Relaxed point defects in AlIn2GaSb4 (I-4)

Each is one defect in a periodic cell, named by the atoms that it adds and removes. Nearby atoms may have rearranged, and its site needn't be the most stable one. Unless it was free, the lattice is the bulk crystal's, which may come from another functional.

One Sb vacancy (Al6Ga6In12Sb23, charge +3), relaxed in r2SCAN:
47
Lattice="3.1788 -9.5364 -6.3285 3.1788 9.5364 -6.3285 9.5364 -3.1788 6.3285" pbc="T T T"
Al 6.351 0.015 -12.632
In 6.379 -3.171 -9.475
Ga 9.488 -0.008 -9.485
Sb 8.082 -4.806 -7.874
Sb 4.637 -1.597 -7.917
Sb 10.977 -1.541 -7.919
Sb 8.064 1.593 -7.948
Sb 4.655 4.771 -7.937
Al 9.561 -3.164 -6.368
In 6.37 0.01 -6.393
In 6.315 -6.384 -6.33
Al 3.211 -3.166 -6.299
Sb 7.886 -1.766 -4.793
Sb 4.734 1.671 -4.799
Sb 11.166 1.798 -4.77
Sb 7.993 4.695 -4.811
Sb 4.769 8.077 -4.756
Sb 7.904 -8.049 -4.697
Sb 4.793 -4.635 -4.745
Sb 11.078 -4.612 -4.708
Sb 14.279 -1.724 -4.744
In 9.869 -0.296 -3.506
Ga 6.06 3.525 -3.537
In 3.175 -6.356 -3.201
Ga 6.38 -3.231 -3.154
Ga 12.74 -3.191 -3.159
In 3.118 0.038 -3.151
In 9.558 -6.388 -3.117
In 9.505 6.395 -3.13
Sb 4.912 -1.58 -1.678
Sb 11.303 4.801 -1.652
Sb 7.816 -4.784 -1.59
Sb 1.426 1.601 -1.57
Sb 11.279 -7.934 -1.543
Sb 11.277 -1.646 -1.537
In 3.159 -3.133 -0.052
In 9.548 -9.536 -0.011
Al 6.338 -6.379 -0.044
In 9.523 -3.241 -0.001
Al 12.729 0.022 -0.046
Al 6.048 -0.357 0.34
In 9.884 3.468 0.323
Sb 11.137 -4.903 1.588
Sb 8.023 -1.483 1.616
Sb 11.154 1.379 1.629
Ga 9.589 -6.357 3.178
Ga 9.51 0.027 3.23

One Sb vacancy (Al6Ga6In12Sb23, charge -3), relaxed in r2SCAN:
47
Lattice="3.1788 -9.5364 -6.3285 3.1788 9.5364 -6.3285 9.5364 -3.1788 6.3285" pbc="T T T"
In 6.432 -3.299 -9.483
Sb 4.645 -1.59 -7.968
Sb 8.236 -4.95 -7.919
Sb 11.002 -1.631 -7.948
Sb 8.096 1.603 -7.895
Sb 4.666 4.832 -7.889
In 6.329 -6.289 -6.305
Al 9.511 -3.199 -6.298
In 6.342 -0.034 -6.316
Al 3.204 3.154 -6.316
Sb 11.213 -4.739 -4.9
Sb 14.326 -1.747 -4.769
Sb 11.171 1.72 -4.774
Sb 7.923 -8.041 -4.746
Sb 4.751 -4.54 -4.717
Sb 8.046 -1.594 -4.674
Sb 4.821 1.715 -4.71
Sb 4.807 8.034 -4.743
Sb 7.882 4.416 -4.561
Ga 6.363 -9.528 -3.153
In 3.177 -6.339 -3.154
In 9.535 -6.28 -3.204
Ga 12.643 -3.184 -3.236
Ga 6.382 -3.041 -3.162
In 3.205 -0.019 -3.167
In 9.246 0.586 -2.93
Ga 6.606 2.244 -2.6
Sb 11.195 -1.435 -1.726
Sb 11.269 -7.94 -1.63
Sb 7.812 -4.69 -1.595
Sb 1.439 1.562 -1.564
Sb 5.037 -1.437 -1.494
Sb 11.094 4.633 -1.544
Al 6.558 0.622 -0.257
In 9.063 2.517 -0.32
In 9.543 -3.028 -0.056
In 9.546 -9.556 -0.044
Al 6.386 -6.292 0.037
Al 12.685 -6.311 -0.017
Al 12.679 6.245 -0.039
In 3.342 -3.227 0.074
Sb 7.887 -1.271 1.445
Sb 11.114 1.461 1.538
Sb 11.078 -4.837 1.555
In 6.392 -3.199 3.032
Ga 9.563 -0.025 3.126
Ga 9.505 -6.3 3.161

One Sb vacancy (Al6Ga6In12Sb23, charge +1), relaxed in r2SCAN:
47
Lattice="3.1788 -9.5364 -6.3285 3.1788 9.5364 -6.3285 9.5364 -3.1788 6.3285" pbc="T T T"
In 6.298 -3.187 -9.556
Ga 9.507 -0.008 -9.459
Sb 4.638 -1.558 -7.917
Sb 10.99 -1.567 -7.902
Sb 8.078 1.598 -7.911
Sb 4.616 4.778 -7.941
Sb 8.064 -4.727 -7.844
In 6.33 -6.405 -6.338
Al 3.229 -3.174 -6.315
In 6.437 -0.048 -6.309
In 12.698 0.001 -6.297
Al 9.576 -3.119 -6.24
Sb 11.205 -4.832 -4.972
Sb 14.309 -1.722 -4.753
Sb 4.808 1.699 -4.754
Sb 8.026 4.709 -4.804
Sb 7.93 -8.051 -4.679
Sb 4.836 -4.617 -4.741
Sb 11.137 1.752 -4.705
Sb 4.777 8.076 -4.745
Sb 8.085 -1.551 -4.551
Ga 6.139 3.541 -3.441
Ga 12.696 -3.266 -3.3
In 3.192 -6.335 -3.173
In 9.624 -6.328 -3.169
Ga 6.459 -3.162 -3.187
In 3.165 0.049 -3.149
In 9.572 6.362 -3.092
In 9.488 0.424 -2.763
Sb 4.926 -1.599 -1.652
Sb 11.252 -1.589 -1.664
Sb 7.866 -4.759 -1.599
Sb 1.411 1.565 -1.571
Sb 11.213 4.663 -1.562
Sb 11.271 -7.945 -1.543
In 9.356 2.674 -0.509
Al 6.413 -6.374 -0.024
In 3.147 -3.158 -0.045
In 9.604 -3.186 -0.034
Al 12.718 -0.04 -0.018
Al 12.668 6.301 0.009
Al 6.108 -0.328 0.324
Sb 11.071 1.428 1.502
Sb 11.178 -4.884 1.578
Sb 8.045 -1.494 1.634
Ga 9.563 -6.296 3.136
Ga 9.565 0.051 3.203

One Sb vacancy (Al6Ga6In12Sb23, charge -1), relaxed in r2SCAN:
47
Lattice="3.1788 -9.5364 -6.3285 3.1788 9.5364 -6.3285 9.5364 -3.1788 6.3285" pbc="T T T"
In 6.386 -3.3 -9.522
Ga 9.535 0.003 -9.487
Sb 4.595 -1.595 -7.989
Sb 4.69 4.864 -7.955
Sb 10.975 -1.62 -7.934
Sb 8.094 1.605 -7.922
Al 9.507 -3.222 -6.35
In 6.317 -0.033 -6.39
In 12.687 -0.018 -6.354
In 6.392 -6.37 -6.305
Al 3.179 -3.155 -6.308
Sb 11.147 -4.722 -4.873
Sb 14.296 -1.724 -4.762
Sb 7.981 -1.643 -4.764
Sb 4.798 1.747 -4.806
Sb 11.135 1.75 -4.77
Sb 7.989 4.66 -4.816
Sb 7.978 -8.04 -4.663
Sb 4.831 -4.57 -4.737
Sb 4.77 8.051 -4.731
Ga 12.629 -3.163 -3.256
Ga 6.711 2.883 -3.256
In 3.206 -6.332 -3.196
Ga 6.411 -3.056 -3.152
In 9.567 -6.276 -3.12
In 3.25 0.057 -3.137
In 9.119 0.51 -3.118
In 9.571 6.258 -3.096
Sb 11.118 -1.397 -1.736
Sb 5.058 4.553 -1.663
Sb 11.28 -7.956 -1.571
Sb 7.866 -4.655 -1.582
Sb 5.14 -1.345 -1.517
Sb 1.439 1.494 -1.474
Sb 11.002 4.452 -1.439
Al 6.432 -6.299 -0.053
In 3.286 -3.051 -0.052
Al 12.723 0.036 -0.08
In 9.616 -3.065 0.001
In 8.805 2.382 -0.036
Al 12.583 6.185 -0.002
Al 6.688 0.294 0.168
Sb 11.149 -4.84 1.616
Sb 11.081 1.388 1.558
Sb 7.997 -1.485 1.701
Ga 9.485 -6.284 3.164
Ga 9.621 -0.06 3.249

One Sb vacancy (Al6Ga6In12Sb23, charge -2, atomic moments summing to 0.5 μB), loosely relaxed in r2SCAN:
47
Lattice="3.1788 -9.5364 -6.3285 3.1788 9.5364 -6.3285 9.5364 -3.1788 6.3285" pbc="T T T"
In 6.407 -3.254 -9.524
In 6.351 3.189 -9.469
Sb 11.013 -1.601 -7.954
Sb 8.175 -4.845 -7.873
Sb 4.679 -1.588 -7.932
Sb 8.109 1.605 -7.897
Sb 4.651 4.798 -7.87
In 6.297 -6.282 -6.32
Al 9.554 -3.157 -6.269
In 6.4 -0.034 -6.289
Al 3.224 3.132 -6.267
Al 9.55 3.216 -6.254
In 6.466 6.244 -6.202
Sb 11.225 -4.757 -4.907
Sb 7.919 -8.034 -4.795
Sb 14.334 -1.735 -4.773
Sb 4.808 8.06 -4.765
Sb 4.736 -4.563 -4.715
Sb 11.161 1.708 -4.725
Sb 8.071 -1.588 -4.603
Sb 4.853 1.68 -4.648
Sb 7.876 4.377 -4.492
Ga 6.366 -9.522 -3.169
In 9.534 -6.299 -3.221
Ga 12.699 -3.223 -3.247
Ga 6.384 -3.096 -3.168
In 3.17 -0.053 -3.182
In 9.38 0.465 -2.801
Ga 6.386 2.416 -2.439
Sb 11.277 -1.526 -1.661
Sb 11.258 -7.936 -1.632
Sb 7.801 -4.733 -1.587
Sb 1.442 1.602 -1.629
Sb 11.175 4.745 -1.618
Sb 4.944 -1.561 -1.529
In 9.233 2.703 -0.487
Al 6.388 0.475 -0.373
In 9.531 -3.07 -0.062
In 9.546 -9.544 -0.027
Al 12.697 -6.325 -0.027
Sb 7.887 -1.229 1.36
Sb 11.074 -4.868 1.535
Sb 11.101 1.491 1.492
In 6.373 -3.147 2.984
Ga 9.537 0.024 3.08
Ga 9.531 -6.313 3.165
Al 9.536 -3.221 6.271

One Sb vacancy (Al6Ga6In12Sb23, charge -4, atomic moments summing to 0.5 μB), relaxed in r2SCAN:
47
Lattice="3.1788 -9.5364 -6.3285 3.1788 9.5364 -6.3285 9.5364 -3.1788 6.3285" pbc="T T T"
In 6.402 -3.276 -9.506
In 6.346 3.185 -9.472
Sb 4.643 -1.584 -7.953
Sb 8.22 -4.884 -7.95
Sb 11.007 -1.616 -7.945
Sb 8.095 1.596 -7.887
Sb 4.646 4.809 -7.876
In 6.381 -6.295 -6.326
Al 9.498 -3.178 -6.301
In 6.32 -0.009 -6.289
Al 3.19 3.134 -6.282
Sb 11.207 -4.704 -4.887
Sb 7.987 -8.094 -4.82
Sb 14.311 -1.739 -4.768
Sb 4.807 8.062 -4.751
Sb 4.751 -4.587 -4.731
Sb 8.018 -1.614 -4.681
Sb 11.083 1.669 -4.693
Sb 4.865 1.775 -4.656
Sb 7.882 4.458 -4.57
Ga 6.39 -9.499 -3.175
In 9.528 -6.297 -3.242
Ga 12.641 -3.184 -3.206
Ga 6.363 -3.077 -3.175
In 3.226 -0.01 -3.191
Ga 12.669 3.202 -3.166
In 9.12 0.46 -2.784
Ga 6.738 2.386 -2.517
Sb 11.216 -1.471 -1.69
Sb 11.255 -7.946 -1.636
Sb 7.808 -4.726 -1.601
Sb 1.465 1.588 -1.589
Sb 5.017 -1.474 -1.515
Sb 11.142 4.659 -1.532
Al 6.672 0.53 -0.373
In 8.992 2.624 -0.413
In 9.511 -9.52 -0.012
Al 12.692 -6.335 -0.026
In 9.554 -3.077 -0.049
Al 12.702 6.292 -0.048
Al 6.378 -6.305 0.061
In 3.325 -3.217 0.054
Sb 7.902 -1.309 1.444
Sb 11.067 1.51 1.488
Sb 11.092 -4.876 1.563
In 6.414 -3.2 3.056
Ga 9.57 -0.009 3.1

One Ga vacancy (Al6Ga5In12Sb24, charge -3), relaxed in r2SCAN:
47
Lattice="3.1788 -9.5364 -6.3285 3.1788 9.5364 -6.3285 9.5364 -3.1788 6.3285" pbc="T T T"
In 6.35 3.181 -9.461
In 6.426 -3.227 -9.383
Sb 4.631 -1.568 -7.915
Sb 10.975 -1.625 -7.938
Sb 8.086 1.581 -7.879
Sb 4.625 4.775 -7.863
In 6.443 -6.246 -6.414
Al 9.412 -3.218 -6.385
In 12.671 -0.005 -6.34
Al 9.482 3.277 -6.273
In 6.242 0.091 -6.242
Al 3.241 3.086 -6.246
Sb 7.945 -8.09 -4.798
Sb 11.126 -4.633 -4.822
Sb 7.934 -1.681 -4.757
Sb 14.295 -1.732 -4.753
Sb 4.774 -4.639 -4.744
Sb 11.085 1.718 -4.736
Sb 4.786 8.051 -4.747
Sb 4.946 1.931 -4.558
Sb 7.776 4.449 -4.598
In 3.25 0.082 -3.275
In 9.472 6.264 -3.269
Ga 6.358 -9.521 -3.171
In 9.537 -6.353 -3.212
Ga 12.679 -3.203 -3.181
Ga 6.353 -3.138 -3.168
In 9.445 0.049 -3.052
Ga 12.692 3.157 -3.138
Sb 5.085 4.625 -1.767
Sb 7.634 1.734 -1.734
Sb 11.257 -7.957 -1.595
Sb 7.811 -4.767 -1.609
Sb 4.898 -1.555 -1.588
Sb 11.277 -1.578 -1.601
Sb 1.495 1.592 -1.578
Sb 11.223 4.747 -1.571
In 9.469 3.042 -0.061
Al 12.708 -6.346 0.008
In 9.544 -3.173 -0.017
Al 0.018 -0.018 -0.006
Al 6.47 0.038 -0.048
In 3.293 -3.237 0.052
Sb 11.107 -4.908 1.606
Sb 7.956 -1.471 1.606
Sb 11.163 1.466 1.593
Ga 9.573 -0.008 3.163

One Ga vacancy (Al6Ga5In12Sb24, charge -2, atomic moments summing to 0.5 μB), relaxed in r2SCAN:
47
Lattice="3.1788 -9.5364 -6.3285 3.1788 9.5364 -6.3285 9.5364 -3.1788 6.3285" pbc="T T T"
Ga 9.524 0.006 -9.482
In 6.357 3.185 -9.462
In 6.431 -3.244 -9.432
Sb 4.647 -1.58 -7.918
Sb 10.984 -1.625 -7.937
Sb 8.082 1.585 -7.873
Sb 4.629 4.777 -7.863
In 6.42 -6.275 -6.391
Al 9.457 -3.212 -6.37
In 12.677 -0.01 -6.342
In 6.236 0.099 -6.255
Al 3.244 3.084 -6.269
Al 9.473 3.287 -6.279
In 6.473 6.285 -6.27
Sb 7.924 -8.094 -4.768
Sb 11.132 -4.626 -4.787
Sb 7.915 -1.687 -4.773
Sb 14.304 -1.723 -4.754
Sb 11.096 1.735 -4.751
Sb 4.773 -4.63 -4.742
Sb 4.795 8.046 -4.748
Sb 7.774 4.437 -4.575
Sb 4.936 1.927 -4.549
In 3.239 0.074 -3.28
In 9.471 6.278 -3.291
In 9.534 -6.359 -3.2
Ga 12.704 -3.19 -3.188
Ga 6.355 -3.14 -3.168
In 9.454 0.056 -3.127
Ga 12.699 3.161 -3.143
Sb 7.665 1.724 -1.67
Sb 5.082 4.611 -1.71
Sb 11.256 -7.96 -1.593
Sb 7.807 -4.767 -1.61
Sb 4.883 -1.567 -1.591
Sb 11.263 -1.574 -1.605
Sb 1.489 1.585 -1.584
Sb 11.233 4.765 -1.589
Al 12.709 -6.349 0
In 9.539 -3.177 -0.026
Al 0.016 -0.018 -0.008
Al 6.411 0.031 -0.034
In 9.494 3.106 -0.046
Sb 11.105 -4.909 1.599
Sb 7.964 -1.459 1.588
Sb 11.156 1.446 1.581
Ga 9.564 -0.006 3.161

One Al vacancy (Al5Ga6In12Sb24, charge -3), relaxed in r2SCAN:
47
Lattice="3.1788 -9.5364 -6.3285 3.1788 9.5364 -6.3285 9.5364 -3.1788 6.3285" pbc="T T T"
In 6.463 -3.1 -9.597
In 6.248 3.09 -9.578
Ga 9.495 -0.145 -9.547
Sb 4.629 -1.591 -7.968
Sb 8.095 1.565 -7.984
Sb 8.077 -4.766 -7.921
Sb 11.041 -1.586 -7.901
Sb 4.649 4.781 -7.93
In 6.285 -6.43 -6.452
In 6.348 0.004 -6.372
Al 3.187 -3.169 -6.33
Al 9.569 -3.188 -6.329
Al 9.515 3.146 -6.341
Al 3.178 3.215 -6.323
In 12.786 -0.072 -6.222
In 6.29 6.4 -6.229
Sb 14.452 -1.93 -4.926
Sb 4.635 8.268 -4.937
Sb 7.897 -8.095 -4.752
Sb 4.767 -4.679 -4.76
Sb 7.929 -1.737 -4.755
Sb 11.143 1.725 -4.754
Sb 11.168 -4.637 -4.74
Sb 4.76 1.711 -4.744
Sb 7.968 4.639 -4.744
In 9.548 -6.386 -3.186
Ga 6.318 -3.188 -3.163
Ga 12.768 -3.068 -3.216
In 9.53 0.009 -3.164
Ga 6.359 3.187 -3.173
In 3.086 0.087 -3.079
Ga 12.619 3.23 -3.083
In 9.626 6.256 -3.057
Sb 11.269 -7.978 -1.579
Sb 7.809 -4.775 -1.592
Sb 4.865 -1.599 -1.579
Sb 11.249 -1.595 -1.565
Sb 7.801 1.6 -1.567
Sb 1.243 1.437 -1.417
Sb 11.486 4.934 -1.399
In 9.617 3.259 -0.111
In 9.521 -3.18 0.04
Al 6.349 -0.019 0.026
Sb 11.118 -4.92 1.617
Sb 7.951 -1.444 1.641
Sb 11.112 1.499 1.576
Ga 9.647 -0.034 3.223

One Al vacancy (Al5Ga6In12Sb24, charge -2, atomic moments summing to 0.5 μB), relaxed in r2SCAN:
47
Lattice="3.1788 -9.5364 -6.3285 3.1788 9.5364 -6.3285 9.5364 -3.1788 6.3285" pbc="T T T"
In 6.422 -3.116 -9.577
In 6.285 3.108 -9.56
Ga 9.501 -0.086 -9.54
Sb 8.088 -4.767 -7.932
Sb 4.618 -1.597 -7.944
Sb 11.029 -1.602 -7.916
Sb 8.092 1.572 -7.95
Sb 4.629 4.784 -7.942
In 6.29 -6.422 -6.468
In 6.343 -0.003 -6.361
Al 3.177 -3.175 -6.315
Al 9.559 -3.189 -6.329
In 12.785 -0.075 -6.274
Al 3.179 3.212 -6.324
Al 9.529 3.16 -6.346
In 6.295 6.404 -6.292
Sb 14.453 -1.921 -4.875
Sb 4.64 8.251 -4.884
Sb 7.907 -8.083 -4.759
Sb 4.777 -4.679 -4.763
Sb 7.926 -1.738 -4.75
Sb 11.146 1.712 -4.75
Sb 11.166 -4.647 -4.743
Sb 4.757 1.71 -4.747
Sb 7.959 4.651 -4.743
In 9.546 -6.383 -3.185
Ga 6.323 -3.194 -3.168
Ga 12.758 -3.097 -3.204
In 9.524 0.004 -3.165
Ga 6.36 3.181 -3.188
In 3.085 0.097 -3.083
Ga 12.615 3.239 -3.104
In 9.632 6.255 -3.071
Sb 11.28 -7.982 -1.584
Sb 7.817 -4.767 -1.59
Sb 4.874 -1.588 -1.591
Sb 11.252 -1.59 -1.57
Sb 7.799 1.6 -1.568
Sb 1.246 1.421 -1.394
Sb 11.482 4.929 -1.388
In 9.608 3.254 -0.117
In 9.53 -3.177 0.035
Al 6.352 -0.019 0.022
Sb 11.116 -4.912 1.624
Sb 7.956 -1.446 1.641
Sb 11.101 1.489 1.573
Ga 9.652 -0.05 3.218

One In vacancy (Al6Ga6In11Sb24, charge -3), relaxed in r2SCAN:
47
Lattice="3.1788 -9.5364 -6.3285 3.1788 9.5364 -6.3285 9.5364 -3.1788 6.3285" pbc="T T T"
Al 6.371 0.005 -12.624
In 6.255 -3.076 -9.352
Ga 9.47 0.103 -9.397
In 6.468 3.104 -9.391
Sb 8.102 -4.742 -7.933
Sb 10.964 -1.59 -7.903
Sb 4.63 4.747 -7.918
Sb 7.892 1.367 -7.675
Sb 4.829 -1.346 -7.637
Al 3.257 -3.119 -6.386
Al 9.477 3.114 -6.411
In 6.361 -6.322 -6.343
In 12.715 -0.018 -6.307
Al 9.481 -3.138 -6.233
Al 3.224 3.14 -6.243
Sb 7.726 -1.564 -4.994
Sb 4.985 1.554 -5.017
Sb 7.928 -8.095 -4.751
Sb 7.929 4.606 -4.766
Sb 4.765 -4.629 -4.722
Sb 11.159 -4.617 -4.737
Sb 14.307 -1.729 -4.692
Sb 11.094 1.719 -4.748
Sb 4.779 8.08 -4.696
Ga 6.469 -3.126 -3.255
In 9.444 -0.121 -3.277
In 3.277 0.103 -3.293
Ga 6.224 3.127 -3.259
In 9.541 -6.355 -3.18
In 9.51 6.353 -3.173
Ga 12.788 -3.273 -3.049
Sb 7.793 1.59 -1.661
Sb 11.269 -7.946 -1.568
Sb 7.797 -4.771 -1.594
Sb 4.913 -1.596 -1.646
Sb 11.277 -1.559 -1.614
Sb 1.477 1.575 -1.607
Sb 11.267 4.762 -1.585
In 3.173 -3.159 -0.016
In 9.564 -3.184 -0.038
Al 6.353 0.006 -0.033
In 9.501 3.152 -0.018
Sb 11.147 -4.907 1.576
Sb 7.958 -1.455 1.567
Sb 11.136 1.49 1.605
Ga 9.543 -6.37 3.15
Ga 9.543 0.013 3.168

One interstitial Sb atom (Al6Ga6In12Sb25, charge +1), loosely relaxed in r2SCAN:
49
Lattice="3.1788 -9.5364 -6.3285 3.1788 9.5364 -6.3285 9.5364 -3.1788 6.3285" pbc="T T T"
In 6.433 -3.129 -9.414
Sb 4.715 -1.572 -7.873
Sb 11.037 -1.519 -7.901
Sb 8.127 1.617 -7.922
Sb 4.625 4.769 -7.948
Sb 8.03 -4.674 -7.733
Al 3.223 -9.512 -6.315
In 6.292 -6.35 -6.26
Al 3.21 -3.143 -6.324
Al 9.602 -3.071 -6.292
In 6.319 0.17 -6.305
Sb 4.376 1.796 -4.962
Sb 7.983 -8.037 -4.764
Sb 7.88 -1.688 -4.783
Sb 14.338 -1.717 -4.755
Sb 11.235 1.745 -4.804
Sb 7.994 4.714 -4.757
Sb 4.759 -4.59 -4.703
Sb 11.138 -4.553 -4.707
Sb 4.809 8.119 -4.71
Sb 7.681 1.975 -3.67
Ga 5.641 3.428 -3.364
In 9.858 -0.266 -3.343
Ga 6.416 -9.494 -3.168
In 3.199 -6.36 -3.163
In 9.585 -6.346 -3.17
Ga 12.865 -3.252 -3.169
Ga 6.396 -3.179 -3.146
In 3.149 -0.011 -3.149
In 9.572 6.359 -3.061
Sb 11.344 -7.915 -1.62
Sb 7.862 -4.759 -1.607
Sb 11.358 -1.777 -1.621
Sb 4.959 -1.562 -1.597
Sb 1.472 1.617 -1.58
Sb 11.345 4.767 -1.579
Sb 8.51 1.163 -1.135
Al 12.458 0.138 -0.179
In 3.113 -3.111 -0.058
In 9.648 -9.496 -0.039
Al 6.4 -6.321 -0.012
In 9.518 -3.171 0.015
Al 6.409 -0.003 0.05
In 9.678 3.354 0.161
Sb 11.124 -4.891 1.566
Sb 7.961 -1.481 1.645
Sb 11.183 1.536 1.681
Ga 9.584 -6.349 3.145
Ga 9.575 0.013 3.158

One interstitial Sb atom (Al6Ga6In12Sb25, charge +3), relaxed in r2SCAN:
49
Lattice="3.1788 -9.5364 -6.3285 3.1788 9.5364 -6.3285 9.5364 -3.1788 6.3285" pbc="T T T"
In 6.362 -3.2 -9.502
Ga 9.563 -0.033 -9.458
In 6.367 3.146 -9.441
Sb 8.158 -4.782 -7.93
Sb 4.691 -1.592 -7.905
Sb 11.056 -1.578 -7.912
Sb 8.16 1.605 -7.918
Sb 4.685 4.763 -7.875
In 6.48 -0.06 -6.375
Al 9.654 -3.2 -6.322
Al 3.217 3.19 -6.294
In 6.237 -6.141 -6.131
Sb 8.124 4.77 -4.852
Sb 8.026 -1.763 -4.782
Sb 14.37 -1.704 -4.767
Sb 4.908 1.714 -4.775
Sb 7.962 -8.061 -4.736
Sb 11.23 -4.604 -4.726
Sb 11.172 1.731 -4.728
Sb 4.809 8.072 -4.69
Sb 4.662 -4.483 -4.601
In 3.063 -0.189 -3.397
Ga 6.611 3.309 -3.295
In 9.644 -6.336 -3.199
Ga 12.835 -3.172 -3.169
Ga 6.462 -3.148 -3.184
In 9.647 -0.086 -3.216
Ga 12.717 3.122 -3.091
Sb 11.288 -8.002 -1.605
Sb 7.869 -4.774 -1.649
Sb 4.986 -1.574 -1.577
Sb 11.376 -1.614 -1.587
Sb 1.559 1.615 -1.561
Sb 4.795 1.577 -1.622
Sb 7.952 1.569 -1.597
Sb 11.348 4.764 -1.555
Al 12.718 -6.361 -0.063
In 9.562 -3.166 -0.096
In 9.565 -9.533 0.025
Al 6.461 -6.355 -0.026
In 3.169 -3.126 0.008
Al 0.087 -0.008 0.041
In 9.61 3.228 0.043
Al 6.534 -0.07 0.127
Sb 10.984 -5.045 1.459
Sb 11.157 1.447 1.578
Sb 8.105 -1.52 1.657
In 6.455 -3.167 3.237
Ga 9.627 0.027 3.177

One interstitial Sb atom (Al6Ga6In12Sb25, charge -1), loosely relaxed in r2SCAN:
49
Lattice="3.1788 -9.5364 -6.3285 3.1788 9.5364 -6.3285 9.5364 -3.1788 6.3285" pbc="T T T"
In 6.276 -3.157 -9.656
In 6.332 3.157 -9.477
Ga 9.308 -0.208 -9.286
Sb 7.982 -4.729 -8.075
Sb 4.683 -1.638 -7.892
Sb 4.611 4.748 -7.902
Sb 8.003 1.562 -7.846
Sb 10.834 -1.854 -7.724
In 6.035 -6.221 -6.526
In 12.694 -0.111 -6.431
Al 3.26 -3.222 -6.26
In 6.372 -0.093 -6.251
Al 3.198 3.101 -6.333
Al 9.529 3.139 -6.298
In 6.351 6.304 -6.305
Al 9.451 -3.529 -6.166
Sb 8.513 -6.995 -5.728
Sb 14.323 -1.738 -4.759
Sb 11.208 1.689 -4.824
Sb 4.731 8.082 -4.826
Sb 7.99 -1.829 -4.7
Sb 4.773 1.656 -4.72
Sb 7.915 4.566 -4.723
Sb 11.238 -4.751 -4.593
Sb 4.778 -4.605 -4.625
Sb 8.483 -9.066 -3.7
Ga 12.829 -3.216 -3.162
In 9.667 -0.055 -3.244
Ga 12.71 3.152 -3.168
In 9.48 6.357 -3.16
Ga 6.385 -3.156 -3.061
In 3.173 -0.037 -3.134
Ga 6.344 3.106 -3.122
In 9.543 -6.419 -2.985
Sb 7.875 1.441 -1.679
Sb 1.339 1.541 -1.69
Sb 11.333 -1.669 -1.628
Sb 11.215 4.714 -1.612
Sb 11.384 -8.017 -1.495
Sb 7.804 -4.781 -1.514
Sb 4.88 -1.594 -1.514
In 9.639 -3.236 0.017
In 9.491 3.094 -0.048
Al 12.661 6.336 -0.046
Al 6.309 0.041 0.054
Sb 7.966 -1.542 1.501
Sb 11.09 1.37 1.513
Sb 11.168 -4.969 1.598
Ga 9.475 -0.037 3.087

One interstitial Sb atom (Al6Ga6In12Sb25, charge -3), relaxed in r2SCAN:
49
Lattice="3.1788 -9.5364 -6.3285 3.1788 9.5364 -6.3285 9.5364 -3.1788 6.3285" pbc="T T T"
In 5.69 -2.522 -10.145
In 6.292 3.14 -9.547
Sb 8.093 -4.673 -8.005
Sb 8.04 1.553 -7.955
Sb 4.562 4.749 -7.97
Sb 10.944 -1.601 -7.922
Sb 4.534 -1.481 -7.831
In 6.43 -6.277 -6.417
Al 9.518 -3.204 -6.326
In 6.423 -0.09 -6.277
In 12.683 -0.047 -6.316
Al 9.474 3.142 -6.336
In 6.295 6.298 -6.345
Al 3.142 3.272 -6.23
Sb 4.744 1.601 -4.855
Sb 7.935 -8.074 -4.799
Sb 4.736 -4.67 -4.779
Sb 14.266 -1.823 -4.775
Sb 11.024 1.632 -4.753
Sb 7.745 4.443 -4.768
Sb 4.851 8.179 -4.812
Sb 11.047 -4.57 -4.708
Sb 7.966 -1.807 -4.709
Sb 2.869 4.281 -3.777
Ga 6.385 -9.494 -3.191
In 9.492 -6.356 -3.185
Ga 6.283 -3.201 -3.171
In 3.104 -0.02 -3.222
Ga 12.621 3.143 -3.227
In 9.303 6.177 -3.219
Ga 12.577 -3.127 -3.1
Ga 6.184 2.986 -3.099
In 9.356 0.041 -3.032
Sb 1.435 1.701 -1.679
Sb 11.269 4.822 -1.697
Sb 11.196 -7.959 -1.59
Sb 7.75 -4.784 -1.586
Sb 4.831 -1.609 -1.611
Sb 11.224 -1.51 -1.569
Sb 7.79 1.764 -1.446
Al 0.068 0.049 -0.111
Al 6.342 -0.006 -0.066
Al 12.674 -6.359 -0.013
In 9.459 -3.128 -0.013
In 10.094 3.648 0.574
Sb 10.021 0.875 0.696
Sb 11.028 -4.936 1.539
Sb 7.686 -1.617 1.611
Ga 9.344 -0.029 3.075

One interstitial Sb atom (Al6Ga6In12Sb25, charge +2, atomic moments summing to 0.5 μB), relaxed in r2SCAN:
49
Lattice="3.1788 -9.5364 -6.3285 3.1788 9.5364 -6.3285 9.5364 -3.1788 6.3285" pbc="T T T"
Al 6.36 -0.007 -12.606
In 6.42 -3.226 -9.473
Ga 9.559 -0.031 -9.474
In 6.375 3.16 -9.447
Sb 8.198 -4.826 -7.907
Sb 4.724 -1.603 -7.9
Sb 11.044 -1.59 -7.92
Sb 8.158 1.602 -7.918
Sb 4.68 4.766 -7.874
Al 9.668 -3.224 -6.308
In 6.492 -0.064 -6.348
Al 3.243 3.174 -6.261
In 6.179 -6.227 -6.22
Sb 8.108 4.757 -4.857
Sb 7.953 -8.063 -4.756
Sb 8.074 -1.752 -4.761
Sb 11.194 1.738 -4.761
Sb 11.282 -4.636 -4.747
Sb 14.333 -1.705 -4.729
Sb 4.941 1.708 -4.74
Sb 4.79 8.083 -4.712
Sb 4.692 -4.506 -4.641
In 2.973 -0.098 -3.316
In 9.609 -6.303 -3.232
Ga 6.453 -3.126 -3.204
In 9.709 -0.059 -3.194
Ga 6.68 3.254 -3.237
Ga 12.82 -3.187 -3.131
Ga 12.737 3.131 -3.117
Sb 7.857 -4.742 -1.66
Sb 11.242 -7.942 -1.613
Sb 4.968 -1.566 -1.601
Sb 11.386 -1.623 -1.554
Sb 4.79 1.531 -1.621
Sb 1.369 1.619 -1.575
Sb 8.067 1.573 -1.581
Sb 11.344 4.761 -1.579
Al 12.724 -6.352 -0.058
In 9.546 -3.152 -0.077
In 9.571 -9.54 0.001
Al 6.463 -6.34 -0.038
In 3.177 -3.119 0.001
In 9.709 3.183 0.045
Al 6.556 -0.022 0.053
Sb 11.015 -5.007 1.465
Sb 8.052 -1.493 1.632
Sb 11.186 1.411 1.643
In 6.442 -3.169 3.214
Ga 9.522 0.052 3.18
